Relaxed structures: Fd-3m LaNi2(100) on I4/mmm MoSi2(001)

2 cells of LaNi2(100) on 5 of MoSi2(001), with [010] along [120]; the film is strained by −1.7% and −1.7% in the plane and +2.6% along its normal. The learned potential PET-MAD placed the film on the substrate, for up to three pairs of terminations. DFT then relaxed up to 6 Å on each side of the interface, with the rest of the substrate held and the rest of the film rigid, and the same atoms of each slab alone.

The interface (14 La, 15 Mo, 28 Ni and 30 Si atoms), relaxed in r2SCAN+rVV10:
87
Lattice="3.1979 6.3958 0 -6.3958 3.1979 0 0 0 38.4" pbc="T T F"
Si -1.597 1.596 7.299
Si -4.794 4.794 7.299
Si -1.597 4.794 7.299
Si 1.601 4.794 7.299
Si -1.596 7.992 7.299
Mo -3.198 3.196 8.539
Mo 0 3.196 8.539
Mo -3.198 6.394 8.539
Mo 0 6.394 8.539
Mo 3.198 6.394 8.539
Si -1.599 1.598 9.795
Si -4.796 4.795 9.795
Si -1.599 4.795 9.795
Si 1.599 4.795 9.795
Si -1.598 7.993 9.795
Si 0 0 11.098
Si -3.198 3.198 11.098
Si 0 3.198 11.098
Si -3.198 6.396 11.098
Si 0 6.396 11.098
Mo -1.599 1.599 12.37
Mo -4.797 4.797 12.37
Mo -1.599 4.797 12.37
Mo 1.599 4.797 12.37
Mo -1.599 7.995 12.37
Si -6.395 3.197 13.676
Si -3.2 3.199 13.666
Si 0.007 3.2 13.666
Si -3.205 6.391 13.664
Si 0.002 6.394 13.667
Si -1.593 1.596 14.979
Si -4.813 4.797 15.006
Si -1.598 4.793 14.969
Si 1.615 4.797 15.004
Si -1.601 7.992 14.977
Mo -3.193 3.219 16.242
Mo -0.005 6.367 16.247
Mo -6.394 3.197 16.314
Mo -0.013 3.207 16.267
Mo -3.183 6.385 16.252
Si -1.713 1.525 17.439
Si -1.49 8.064 17.439
Si -1.614 4.791 17.471
Si 1.6 4.619 17.564
Si -4.765 4.963 17.575
Ni -5.127 3.292 18.983
Ni 1.928 6.281 18.978
Ni -3.016 4.259 19.088
Ni -0.151 5.227 19.056
La -0.547 2.596 19.779
La -2.624 6.925 19.766
Ni -3.59 2.679 20.903
Ni 0.382 6.817 20.891
Ni 1.223 4.393 20.98
Ni -4.409 5.113 20.98
La -3.204 9.549 21.622
La -1.601 4.753 21.827
Ni -1.981 1.944 22.71
Ni -1.218 7.544 22.713
Ni 0.394 2.755 22.76
Ni -3.589 6.739 22.759
La -4.034 3.901 23.635
La 0.838 5.582 23.64
Ni -0.4 1.147 24.578
Ni -1.2 3.545 24.577
Ni -1.999 5.944 24.578
Ni -2.799 8.341 24.577
La -4.798 6.342 25.51
La -0.001 7.941 25.51
Ni -5.207 3.542 26.434
Ni -2.802 4.344 26.437
Ni -0.41 5.141 26.434
Ni 1.995 5.942 26.437
La -0.801 2.348 27.338
La -2.4 7.145 27.338
Ni -3.617 2.782 28.305
Ni 1.18 4.381 28.305
Ni -4.393 5.109 28.308
Ni 0.404 6.707 28.308
La -1.609 4.741 29.22
La -3.208 9.538 29.22
Ni -2.037 1.936 30.018
Ni 0.422 2.756 30.024
Ni -3.635 6.732 30.018
Ni -1.177 7.553 30.024
La -4.005 3.951 31.146
La 0.791 5.55 31.146

The strained slab of Fd-3m LaNi2(100) alone (14 La and 28 Ni atoms), relaxed in r2SCAN+rVV10:
42
Lattice="3.1979 6.3958 0 -6.3958 3.1979 0 0 0 25.6" pbc="T T F"
La -2.458 7.111 6.828
La -0.797 2.336 6.853
Ni -5.181 3.535 6.873
Ni -2.817 4.328 6.873
Ni -0.385 5.137 6.872
Ni 1.981 5.921 6.873
Ni -3.576 2.661 8.445
Ni 1.215 4.26 8.449
Ni -4.427 5.197 8.449
Ni 0.374 6.798 8.446
La -1.602 4.739 9.274
La -3.195 9.522 9.274
Ni -1.996 1.933 10.246
Ni 0.389 2.729 10.248
Ni -3.598 6.729 10.25
Ni -1.204 7.527 10.25
La -3.996 3.929 11.181
La 0.8 5.53 11.179
Ni -0.4 1.133 12.113
Ni -1.201 3.53 12.113
Ni -1.999 5.93 12.113
Ni -2.8 8.327 12.113
La -4.798 6.328 13.046
La -0.001 7.927 13.046
Ni -5.207 3.527 13.97
Ni -2.802 4.329 13.973
Ni -0.41 5.126 13.97
Ni 1.995 5.928 13.973
La -0.801 2.333 14.874
La -2.4 7.13 14.874
Ni -3.617 2.768 15.841
Ni 1.18 4.367 15.841
Ni -4.393 5.094 15.843
Ni 0.403 6.693 15.843
La -1.61 4.726 16.756
La -3.209 9.523 16.756
Ni -2.037 1.921 17.554
Ni 0.421 2.741 17.559
Ni -3.636 6.718 17.554
Ni -1.178 7.538 17.559
La -4.006 3.936 18.682
La 0.791 5.535 18.682

The interface (14 La, 15 Mo, 28 Ni and 30 Si atoms), relaxed in r2SCAN+rVV10:
87
Lattice="3.1979 6.3958 0 -6.3958 3.1979 0 0 0 38.4" pbc="T T F"
Si -1.597 1.596 7.347
Si -4.794 4.794 7.347
Si -1.597 4.794 7.347
Si 1.601 4.794 7.347
Si -1.596 7.992 7.347
Mo -3.198 3.196 8.587
Mo 0 3.196 8.587
Mo -3.198 6.394 8.587
Mo 0 6.394 8.587
Mo 3.198 6.394 8.587
Si -1.599 1.598 9.843
Si -4.796 4.795 9.843
Si -1.599 4.795 9.843
Si 1.599 4.795 9.843
Si -1.598 7.993 9.843
Si 0 0 11.146
Si -3.198 3.198 11.146
Si 0 3.198 11.146
Si -3.198 6.396 11.146
Si 0 6.396 11.146
Mo -1.599 1.599 12.418
Mo -4.797 4.797 12.418
Mo -1.599 4.797 12.418
Mo 1.599 4.797 12.418
Mo -1.599 7.995 12.418
Si -3.182 3.194 13.71
Si -0.021 3.214 13.725
Si -3.179 6.394 13.721
Si -0.009 6.4 13.714
Si 3.195 6.396 13.714
Si -4.784 4.822 14.999
Si 1.591 4.798 15.032
Si -1.578 1.594 15.058
Si -1.616 7.999 15.05
Si -1.601 4.801 15.166
Mo -3.226 3.137 16.242
Mo 0.05 3.138 16.336
Mo -6.379 3.205 16.335
Mo -3.241 6.483 16.326
Mo 0.011 6.453 16.27
Si -4.642 4.688 17.418
Si 1.473 5.004 17.514
Si -1.787 1.701 17.764
Si -1.427 7.832 17.794
La -1.696 4.721 18.502
Si -4.697 6.418 18.929
La -6.233 3.364 19.471
Ni -1.833 2.18 20.241
Ni -1.342 7.827 20.251
La 0.448 5.986 20.624
Ni 0.346 3.049 20.659
Ni -3.55 7.059 20.696
La -3.734 4.332 21.242
Ni -1.238 3.925 22.234
Ni -0.433 1.418 22.259
Ni -1.924 6.298 22.299
Ni -2.76 8.756 22.274
La -3.154 1.809 23.067
La 1.536 3.669 23.092
Ni -5.16 3.942 24.077
Ni -2.817 4.723 24.108
Ni -0.4 5.506 24.098
Ni 2.01 6.322 24.1
La -0.798 2.713 25.016
La -2.397 7.51 25.016
Ni -3.595 3.114 25.949
Ni 1.201 4.713 25.949
Ni -4.396 5.511 25.948
Ni 0.401 7.11 25.948
La 0.002 0.313 26.889
La -1.597 5.11 26.889
Ni -2.024 2.302 27.799
Ni 0.425 3.118 27.797
Ni -3.623 7.099 27.799
Ni -1.174 7.915 27.797
La -3.995 4.313 28.77
La 0.802 5.912 28.77
Ni -0.418 1.576 29.563
Ni -1.173 3.844 29.564
Ni -2.017 6.372 29.563
Ni -2.772 8.641 29.564
La -3.187 1.918 31.143
La 1.61 3.518 31.143
Ni -5.202 3.906 31.146
Ni -2.787 4.706 31.147
Ni -0.405 5.505 31.146
Ni 2.01 6.305 31.147

The strained slab of Fd-3m LaNi2(100) alone (14 La and 28 Ni atoms), relaxed in r2SCAN+rVV10:
42
Lattice="3.1979 6.3958 0 -6.3958 3.1979 0 0 0 25.92" pbc="T T F"
La 1.218 3.855 6.408
La -5.747 3.467 7.867
La -2.339 4.836 7.958
Ni 0.254 3.127 8.601
Ni -3.579 7.263 8.568
Ni -2.001 2.303 8.665
Ni -1.202 7.852 8.689
La 0.749 5.984 9.496
Ni -0.432 1.47 10.427
Ni -1.175 3.99 10.453
Ni -1.995 6.293 10.458
Ni -2.887 8.748 10.479
La -4.671 6.284 10.99
La -3.355 2.394 11.066
Ni -2.761 4.782 12.35
Ni -0.369 5.578 12.261
Ni 1.924 6.342 12.262
Ni -5.277 3.937 12.353
La -0.808 2.76 13.157
La -2.407 7.557 13.157
Ni -3.605 3.162 14.09
Ni 1.192 4.76 14.09
Ni -4.405 5.559 14.09
Ni 0.391 7.158 14.09
La -0.008 0.36 15.031
La -1.607 5.157 15.031
Ni -2.034 2.35 15.94
Ni 0.415 3.166 15.938
Ni -3.633 7.147 15.94
Ni -1.184 7.963 15.938
La -4.004 4.36 16.911
La 0.792 5.959 16.911
Ni -0.427 1.623 17.705
Ni -1.182 3.892 17.706
Ni -2.026 6.42 17.705
Ni -2.781 8.689 17.706
La -3.196 1.966 19.285
La 1.601 3.565 19.285
Ni -5.211 3.954 19.287
Ni -2.797 4.754 19.288
Ni -0.414 5.553 19.287
Ni 2 6.353 19.288

The interface (14 La, 15 Mo, 28 Ni and 30 Si atoms), relaxed in r2SCAN+rVV10:
87
Lattice="3.1979 6.3958 0 -6.3958 3.1979 0 0 0 38.4" pbc="T T F"
Si -1.597 1.596 6.74
Si -4.794 4.794 6.74
Si -1.597 4.794 6.74
Si 1.601 4.794 6.74
Si -1.596 7.992 6.74
Mo -3.198 3.196 7.98
Mo 0 3.196 7.98
Mo -3.198 6.394 7.98
Mo 0 6.394 7.98
Mo 3.198 6.394 7.98
Si -1.599 1.598 9.236
Si -4.796 4.795 9.236
Si -1.599 4.795 9.236
Si 1.599 4.795 9.236
Si -1.598 7.993 9.236
Si 0 0 10.54
Si -3.198 3.198 10.54
Si 0 3.198 10.54
Si -3.198 6.396 10.54
Si 0 6.396 10.54
Mo -1.599 1.599 11.811
Mo -4.797 4.797 11.811
Mo -1.599 4.797 11.811
Mo 1.599 4.797 11.811
Mo -1.599 7.995 11.811
Si -3.208 3.195 13.117
Si 0.002 3.195 13.113
Si -3.204 6.396 13.11
Si -0.006 6.399 13.107
Si 3.196 6.393 13.101
Si -1.586 1.611 14.422
Si -4.794 4.779 14.446
Si -1.614 4.784 14.415
Si 1.57 4.808 14.421
Si -1.617 7.984 14.429
Mo -3.203 3.174 15.736
Mo 0.008 3.191 15.722
Mo -3.247 6.406 15.693
Mo -0.014 6.415 15.683
Mo -3.199 9.576 15.697
Si -1.651 4.915 16.845
Si -1.539 1.48 16.907
Si 1.56 4.879 16.94
Si -4.802 4.665 17.018
Si -1.695 8.001 16.976
Ni -4.779 6.401 18.35
Ni 0.005 7.831 18.395
La -1.039 3.395 19.071
La 3.084 6.244 19.302
La -2.323 6.132 19.608
Ni -4.744 4.918 20.334
Ni -3.78 2.667 20.4
Ni 0.31 6.561 20.41
Ni 1.111 4.284 20.453
La -1.108 2.127 21.811
Ni -3.002 4.223 22.144
Ni -0.648 4.955 22.139
Ni -5.463 3.409 22.233
Ni 1.799 5.806 22.279
La -4.65 6.304 22.824
La -0.804 7.618 22.75
Ni -1.465 3.371 24.108
Ni -2.246 5.726 24.096
Ni -3.085 8.225 24.136
Ni -0.662 0.991 24.153
La -4.259 3.787 24.98
La 0.538 5.386 24.98
Ni -2.241 1.797 25.885
Ni 0.114 2.582 25.885
Ni -3.84 6.594 25.885
Ni -1.485 7.378 25.885
La -1.862 4.594 26.873
La 2.935 6.193 26.873
Ni -4.681 5.05 27.645
Ni 0.116 6.649 27.645
Ni -3.837 2.52 27.657
Ni 0.96 4.119 27.657
Ni -5.404 3.416 29.294
Ni -3.126 4.179 29.299
Ni -0.607 5.015 29.294
Ni 1.671 5.778 29.299
La -1.085 2.21 29.35
La -2.684 7.007 29.35
Ni -1.915 4.769 31.238
Ni 2.881 6.368 31.238
La -4.228 3.639 31.716
La 0.569 5.238 31.716

The strained slab of Fd-3m LaNi2(100) alone (14 La and 28 Ni atoms), relaxed in r2SCAN+rVV10:
42
Lattice="3.1979 6.3958 0 -6.3958 3.1979 0 0 0 26.88" pbc="T T F"
La -4.342 3.805 6.589
La 0.455 5.404 6.589
Ni 0.946 2.886 7.171
Ni -0.653 7.683 7.171
La -1.255 2.157 8.952
La -2.854 6.954 8.952
Ni -4.039 2.629 9.084
Ni 0.758 4.228 9.084
Ni -4.796 4.9 9.087
Ni 0.001 6.499 9.087
Ni -5.691 3.34 10.719
Ni -3.13 4.193 10.706
Ni -0.894 4.939 10.719
Ni 1.667 5.792 10.706
La 1.171 2.961 11.528
La -0.428 7.758 11.528
Ni -0.833 0.989 12.504
Ni -1.616 3.339 12.506
Ni -2.431 5.786 12.504
Ni -3.215 8.136 12.505
La -4.417 3.762 13.445
La 0.38 5.361 13.445
Ni -2.399 1.772 14.351
Ni -0.045 2.556 14.351
Ni -3.998 6.569 14.351
Ni -1.644 7.353 14.351
La -2.02 4.569 15.338
La 2.777 6.168 15.338
Ni -3.996 2.495 16.122
Ni 0.801 4.094 16.122
Ni -4.839 5.025 16.11
Ni -0.043 6.624 16.11
La -1.243 2.185 17.816
Ni -5.562 3.391 17.759
Ni -3.284 4.154 17.764
Ni -0.765 4.99 17.759
Ni 1.513 5.753 17.764
La -2.842 6.981 17.816
Ni -2.074 4.744 19.704
Ni 2.723 6.343 19.704
La -4.387 3.614 20.181
La 0.41 5.213 20.181
